Relaxed surfaces of MgC10Si10 (R3m)

Miller indices refer to the conventional cell with roughly a = 3.1 Å, c = 81.3 Å. A slab's termination, or an adsorbate's site, needn't be the most stable one. Unless it was free, the lattice is the bulk crystal's, which may come from another functional.

A (0001) slab (20 C, 2 Mg and 20 Si atoms), relaxed in PBEsol with the first 30 atoms held:
42
Lattice="3.0733 0 0 0 5.3231 0 0 0 41.4115" pbc="T T F"
Si 1.537 0.887 11.832
Si 0 3.549 11.832
C 0 1.774 12.47
C 1.537 4.436 12.47
Si 0 1.774 14.356
Si 1.537 4.436 14.356
C 0 0 14.985
C 1.537 2.662 14.985
Si 0 0 16.872
Si 1.537 2.662 16.872
C 1.537 0.887 17.503
C 0 3.549 17.503
Si 1.537 0.887 19.389
Si 0 3.549 19.389
C 0 1.774 20.017
C 1.537 4.436 20.017
Si 0 1.774 21.909
Si 1.537 4.436 21.909
C 1.537 0.887 22.543
C 0 3.549 22.543
Si 1.537 0.887 24.429
Si 0 3.549 24.429
C 0 0 25.059
C 1.537 2.662 25.059
Si 0 0 26.946
Si 1.537 2.662 26.946
C 0 1.774 27.576
C 1.537 4.436 27.576
Si 0 1.774 29.463
Si 1.537 4.436 29.463
Mg 0 0.1 7.409
C 1.537 4.487 8.791
C 0 1.754 8.856
Si 0 3.525 9.361
Si 1.537 0.934 9.484
C 1.537 0.89 30.051
C 0 3.546 30.121
Si 1.537 0.84 31.922
Si 0 3.591 32.049
C 0 0.029 32.575
C 1.537 2.623 32.642
Mg 0 1.697 33.928

A (11-20) slab (70 C, 7 Mg and 70 Si atoms), relaxed in PBEsol:
147
Lattice="5.3231 0 0 1.7744 27.0915 0 0 0 23.5398" pbc="T T F"
C 1.722 5.37 7.111
C 3.519 10.37 7.144
C 3.559 15.433 7.113
C 5.358 17.936 7.14
C 1.827 20.449 7.144
C 3.627 22.966 7.146
C 1.667 1.405 7.244
C 5.281 7.863 7.153
C 1.792 12.938 7.205
Mg 7.093 27.039 7.175
C 5.411 25.612 7.257
Si 3.185 2.275 7.426
Si 1.544 7.117 7.396
Si 5.1 9.61 7.409
Si 3.36 12.124 7.377
Si 1.972 14.678 7.396
Si 3.768 17.177 7.374
Si 5.564 19.685 7.391
Si 2.041 22.2 7.402
Si 3.881 24.723 7.402
Si 3.261 4.59 7.453
Si 0.829 2.275 8.646
Si 0.854 4.676 8.623
Si 4.385 7.214 8.636
Si 2.621 9.736 8.638
Si 4.429 14.773 8.618
Si 6.243 17.286 8.63
Si 2.719 19.797 8.634
Si 4.517 22.312 8.639
Mg 4.426 27.048 8.649
C 4.379 1.617 8.69
C 4.407 5.329 8.676
C 2.63 7.857 8.684
C 0.868 10.387 8.675
Si 0.864 12.266 8.655
C 4.432 12.888 8.673
C 6.195 15.409 8.681
C 2.684 17.923 8.669
C 4.478 20.439 8.675
C 6.277 22.948 8.687
Si 6.287 24.827 8.671
C 2.726 25.505 8.695
C 1.691 1.63 10.243
Si 3.476 4.682 10.247
C 1.704 5.329 10.22
Si 1.712 7.21 10.246
C 5.261 7.835 10.221
Si 5.271 9.725 10.238
C 3.498 10.353 10.222
Si 3.514 12.241 10.239
C 1.742 12.869 10.233
Si 1.776 14.762 10.239
C 3.561 15.383 10.217
Si 3.589 17.272 10.235
C 5.37 17.897 10.22
Si 5.389 19.785 10.238
C 1.847 20.406 10.224
Si 1.862 22.293 10.243
C 3.638 22.922 10.228
Si 3.637 24.808 10.249
Mg 1.781 27.082 10.23
Si 3.454 2.294 10.252
C 5.401 25.491 10.252
C 4.373 1.608 11.77
Si 0.817 2.306 11.77
Si 0.829 4.691 11.77
C 4.38 5.342 11.77
Si 4.386 7.224 11.77
C 2.612 7.851 11.77
Si 2.624 9.735 11.77
C 0.848 10.359 11.77
Si 0.865 12.25 11.77
C 4.415 12.871 11.77
Si 4.43 14.766 11.77
C 6.209 15.395 11.77
Si 6.237 17.282 11.77
C 2.696 17.901 11.77
Si 2.715 19.788 11.77
C 4.494 20.415 11.77
Si 4.509 22.303 11.77
C 6.287 22.926 11.77
Si 6.275 24.813 11.77
C 2.723 25.498 11.77
Mg 4.443 27.079 11.77
C 1.691 1.63 13.297
Si 3.454 2.294 13.288
Si 3.476 4.682 13.293
C 1.704 5.329 13.32
Si 1.712 7.21 13.294
C 5.261 7.835 13.319
Si 5.271 9.725 13.302
C 3.498 10.353 13.317
Si 3.514 12.241 13.301
C 1.742 12.869 13.307
Si 1.776 14.762 13.301
C 3.561 15.383 13.323
Si 3.589 17.272 13.305
C 5.37 17.897 13.32
Si 5.389 19.785 13.301
C 1.847 20.406 13.316
Si 1.862 22.293 13.297
C 3.638 22.922 13.312
Si 3.637 24.808 13.291
C 5.401 25.491 13.288
Mg 1.781 27.082 13.31
C 4.379 1.617 14.85
C 2.726 25.505 14.845
Si 0.829 2.275 14.894
Si 0.854 4.676 14.916
C 4.407 5.329 14.864
Si 4.385 7.214 14.903
C 2.63 7.857 14.855
Si 2.621 9.736 14.902
C 0.868 10.387 14.864
Si 0.864 12.266 14.884
C 4.432 12.888 14.867
Si 4.429 14.773 14.922
C 6.195 15.409 14.859
Si 6.243 17.286 14.91
C 2.684 17.923 14.87
Si 2.719 19.797 14.906
C 4.478 20.439 14.864
Si 4.517 22.312 14.901
C 6.277 22.948 14.853
Si 6.287 24.827 14.869
Mg 4.426 27.048 14.891
Si 3.185 2.275 16.114
Si 3.261 4.59 16.087
Si 1.544 7.117 16.144
Si 5.1 9.61 16.131
Si 1.972 14.678 16.144
Si 5.564 19.685 16.149
Si 2.041 22.2 16.138
Si 3.881 24.723 16.137
Si 3.36 12.124 16.163
Si 3.768 17.177 16.166
C 1.667 1.405 16.296
C 1.792 12.938 16.335
C 5.411 25.612 16.283
C 1.722 5.37 16.428
C 5.281 7.863 16.387
C 3.519 10.37 16.396
C 3.559 15.433 16.427
C 5.358 17.936 16.4
C 1.827 20.449 16.396
C 3.627 22.966 16.394
Mg 7.093 27.039 16.365

A (0001) slab (10 C, 1 Mg and 10 Si atoms), relaxed in PBEsol with the first 13 atoms held:
21
Lattice="3.0733 0 0 -1.5366 2.6615 0 0 0 39.8283" pbc="T T F"
Si 0 0 12.773
C 1.537 0.887 13.402
Si 1.537 0.887 15.289
C 0 1.774 15.92
Si 0 1.774 17.806
C 0 0 18.434
Si 0 0 20.326
C 0 1.774 20.96
Si 0 1.774 22.846
C 1.537 0.887 23.476
Si 1.537 0.887 25.363
C 0 0 25.993
Si 0 0 27.879
C 0 0 7.54
Si 0 1.774 7.769
Si 0 1.774 10.266
C 0 0 10.876
C 0 1.774 28.511
Si 0 1.774 30.395
C 1.537 0.887 31.065
Mg 0 0 32.735

A (11-23) slab (70 C, 7 Mg and 70 Si atoms), relaxed in PBEsol with the first 55 atoms held:
147
Lattice="5.3231 0 0 -0.8872 27.135 0 0 0 24.9695" pbc="T T F"
Si 1.774 6.836 10.546
C 0 7.464 10.582
Si 0 9.348 10.689
C 3.549 9.978 10.724
Si 3.549 11.861 10.831
C 1.774 12.488 10.867
Si 1.774 14.376 10.974
C 3.549 15.01 11.01
Si 3.549 16.893 11.117
C 0 17.521 11.152
Si 0 19.405 11.259
C 1.774 20.034 11.295
Si 1.774 21.918 11.402
C 3.549 22.547 11.437
Si 3.549 24.429 11.544
C 0 25.109 11.583
Mg 1.774 26.699 11.673
C 4.436 1.145 11.763
Si 0.887 1.841 11.802
Si 0.887 4.228 11.937
C 4.436 4.866 11.974
Si 4.436 6.749 12.08
C 2.662 7.377 12.116
Si 2.662 9.261 12.223
C 0.887 9.891 12.259
Si 0.887 11.774 12.365
C 4.436 12.401 12.401
Si 4.436 14.289 12.508
C 0.887 14.923 12.544
Si 0.887 16.806 12.651
C 2.662 17.434 12.686
Si 2.662 19.318 12.793
C 4.436 19.947 12.829
Si 4.436 21.831 12.936
C 0.887 22.46 12.972
Si 0.887 24.342 13.078
C 2.662 25.022 13.117
Mg 4.436 26.612 13.207
C 1.774 1.058 13.297
Si 3.549 1.754 13.336
Si 3.549 4.141 13.472
C 1.774 4.779 13.508
Si 1.774 6.662 13.615
C 0 7.29 13.65
Si 0 9.174 13.757
C 3.549 9.804 13.793
Si 3.549 11.686 13.9
C 1.774 12.314 13.935
Si 1.774 14.202 14.042
C 3.549 14.836 14.078
Si 3.549 16.719 14.185
C 0 17.347 14.221
Si 0 19.231 14.327
C 1.774 19.86 14.363
Si 1.774 21.744 14.47
C 1.893 1.313 7.245
C 1.811 5.158 7.324
Si 3.434 2.079 7.445
C 0.02 7.652 7.514
Si 3.383 4.39 7.572
C 3.568 10.164 7.641
Si 1.609 6.884 7.707
C 1.815 12.721 7.849
Si -0.173 9.383 7.856
C 3.545 15.229 7.908
Si 3.389 11.902 7.971
Si 1.965 14.451 8.14
C -0.013 17.726 8.078
C 1.753 20.231 8.218
Si 3.725 16.955 8.266
Si 0.172 19.458 8.423
C 3.529 22.737 8.361
Mg 1.571 26.714 8.403
Si 0.933 1.945 8.635
Si 1.948 21.965 8.57
C -0.047 25.343 8.628
C 4.489 1.395 8.743
Si 3.755 24.476 8.726
Si 0.921 4.391 8.784
C 4.477 5.042 8.894
Si 4.45 6.926 8.964
C 2.691 7.567 9.036
Si 2.672 9.448 9.1
C 0.914 10.094 9.169
Si 0.892 11.972 9.26
C 4.456 12.598 9.31
Si 4.42 14.485 9.371
C 0.861 15.114 9.462
Si 0.877 16.994 9.526
C 2.636 17.631 9.597
Si 2.648 19.507 9.671
C 4.406 20.145 9.744
Si 4.428 22.019 9.814
C 0.865 22.653 9.891
Si 0.866 24.535 9.987
C 2.627 25.224 10.031
Mg 4.397 26.818 10.048
C 1.767 1.291 10.243
Si 3.527 1.924 10.282
Si 3.536 4.307 10.42
C 1.763 4.946 10.422
C 3.555 22.369 14.521
Si 3.572 24.255 14.592
C 0.005 24.925 14.625
Mg 1.761 26.482 14.688
C 4.474 0.965 14.812
Si 0.914 1.653 14.9
Si 0.925 4.035 15.07
C 4.483 4.702 15.062
Si 4.453 6.578 15.206
C 2.693 7.22 15.205
Si 2.673 9.096 15.347
C 0.916 9.747 15.352
Si 0.893 11.623 15.473
C 4.458 12.251 15.495
Si 4.422 14.133 15.646
C 0.864 14.77 15.628
Si 0.882 16.645 15.777
C 2.641 17.288 15.78
Si 2.655 19.161 15.919
C 4.413 19.807 15.924
Si 4.435 21.677 16.073
C 0.871 22.321 16.068
Si 3.39 1.564 16.225
Si 3.344 3.867 16.234
Si 0.865 24.194 16.173
C 2.64 24.902 16.208
Mg 4.451 26.488 16.232
C 1.786 0.732 16.256
Si 1.611 6.394 16.447
C 1.798 4.631 16.622
Si -0.17 8.895 16.575
C 0.025 7.137 16.729
Si 3.391 11.409 16.745
C 3.57 9.645 16.879
Si 1.969 13.963 16.866
C 1.818 12.21 16.96
Si 3.732 16.468 17.024
C 3.55 14.711 17.185
Si 0.183 18.975 17.154
C -0.005 17.215 17.3
Si 1.966 21.491 17.297
C 1.766 19.728 17.445
Si 3.759 24.028 17.43
C 3.543 22.256 17.596
C -0.051 24.923 17.617
Mg 1.493 26.342 17.657

A (11-26) slab (70 C, 7 Mg and 70 Si atoms), relaxed in PBEsol with the first 60 atoms held:
147
Lattice="5.3231 0 0 1.7744 27.2652 0 0 0 26.1768" pbc="T T F"
C 5.323 6.736 10.917
Si 4.436 21.294 11.022
Si 5.323 8.61 11.13
C 6.21 21.92 11.093
C 3.549 9.237 11.201
Si 6.21 23.793 11.306
Si 3.549 11.111 11.414
C 2.662 24.469 11.383
C 1.774 11.735 11.484
Mg 4.436 26.052 11.562
C 4.436 0.36 11.741
Si 1.774 13.615 11.698
Si 0.887 1.053 11.819
C 3.549 14.245 11.769
Si 3.549 16.119 11.982
Si 0.887 3.429 12.089
C 5.323 16.745 12.053
C 4.436 4.063 12.161
Si 5.323 18.62 12.265
C 1.774 19.246 12.336
Si 4.436 5.937 12.373
C 2.662 6.562 12.444
Si 1.774 21.12 12.549
C 3.549 21.746 12.62
Si 2.662 8.437 12.657
C 0.887 9.064 12.728
Si 3.549 23.62 12.833
Si 0.887 10.938 12.941
C 5.323 24.296 12.909
C 4.436 11.562 13.011
Mg 1.774 25.879 13.089
Si 4.436 13.442 13.225
C 1.774 0.187 13.267
Si 3.549 0.879 13.346
C 6.21 14.072 13.296
Si 6.21 15.946 13.509
Si 3.549 3.255 13.615
C 2.662 16.572 13.58
C 1.774 3.89 13.687
Si 2.662 18.446 13.792
Si 1.774 5.764 13.9
C 4.436 19.072 13.863
C 5.323 6.389 13.971
Si 4.436 20.947 14.076
C 6.21 21.573 14.147
Si 5.323 8.264 14.184
C 3.549 8.891 14.255
Si 6.21 23.447 14.36
C 2.662 24.123 14.436
Si 3.549 10.765 14.467
C 1.774 11.389 14.538
Mg 4.436 25.706 14.616
C 4.436 0.013 14.794
Si 1.774 13.268 14.751
C 3.549 13.899 14.823
Si 0.887 0.706 14.873
Si 3.549 15.773 15.035
Si 0.887 3.082 15.142
C 5.323 16.399 15.106
C 4.436 3.717 15.214
C 1.925 0.508 7.333
Si 3.399 1.437 7.51
C 1.799 4.584 7.537
Si 3.333 3.754 7.797
C 5.35 7.076 7.867
Si 1.613 6.29 8.016
C 3.575 9.583 8.137
Si 5.155 8.785 8.307
C 1.824 12.132 8.487
Mg 4.694 26.259 8.497
Si 3.395 11.3 8.562
Si 0.94 1.239 8.672
C 3.548 14.639 8.685
C 4.499 0.655 8.755
Si 0.919 3.696 8.942
Si 1.969 13.844 8.873
C 5.311 17.128 8.996
C 4.477 4.379 9.089
Si 3.726 16.342 9.14
Si 4.451 6.262 9.268
C 1.764 19.615 9.273
C 2.692 6.904 9.381
Si 5.5 18.835 9.438
Si 2.675 8.782 9.551
C 3.564 22.099 9.572
C 0.918 9.433 9.652
Si 1.973 21.315 9.731
Si 0.895 11.304 9.851
C 4.46 11.929 9.934
C 5.31 24.738 9.945
Si 3.782 23.797 10.047
Si 4.422 13.81 10.104
Mg 1.737 26.217 10.09
C 1.766 0.518 10.244
C 6.186 14.436 10.227
Si 3.522 1.205 10.311
Si 6.201 16.309 10.401
C 2.637 16.941 10.505
Si 3.531 3.577 10.578
C 1.757 4.216 10.61
Si 2.651 18.806 10.689
C 4.41 19.439 10.798
Si 1.765 6.088 10.855
Si 5.336 18.281 15.318
C 1.789 18.906 15.401
Si 4.437 5.591 15.478
C 2.682 6.237 15.52
Si 1.787 20.793 15.61
C 3.568 21.403 15.675
Si 2.669 8.101 15.768
C 0.911 8.749 15.809
Si 3.569 23.281 15.863
C 5.327 23.991 15.917
Si 0.891 10.616 16.036
C 4.457 11.241 16.092
Mg 1.806 25.533 16.116
Si 3.312 0.585 16.162
C 3.522 26.977 16.232
Si 3.308 2.855 16.369
Si 4.423 13.112 16.35
C 6.187 13.749 16.366
Si 6.207 15.615 16.622
Si 1.587 5.342 16.703
C 2.644 16.258 16.661
C 1.745 3.57 16.755
Si 2.664 18.123 16.912
C 4.42 18.774 16.946
C 5.327 6.067 17.029
Si 5.143 7.832 16.98
Si 4.441 20.643 17.201
C 6.188 21.312 17.234
C 3.563 8.565 17.328
Si 3.388 10.333 17.294
C 2.619 23.843 17.427
Si 6.176 23.217 17.454
C 1.815 11.12 17.553
Si 1.969 12.875 17.558
Mg 4.187 25.449 17.692
C 3.55 13.602 17.917
Si 3.735 15.366 17.857
Si 5.508 17.867 18.124
C 5.319 16.099 18.172
Si 1.944 20.383 18.404
C 1.761 18.609 18.454
Si 3.672 22.918 18.628
C 3.516 21.134 18.738
C 5.151 23.865 18.809
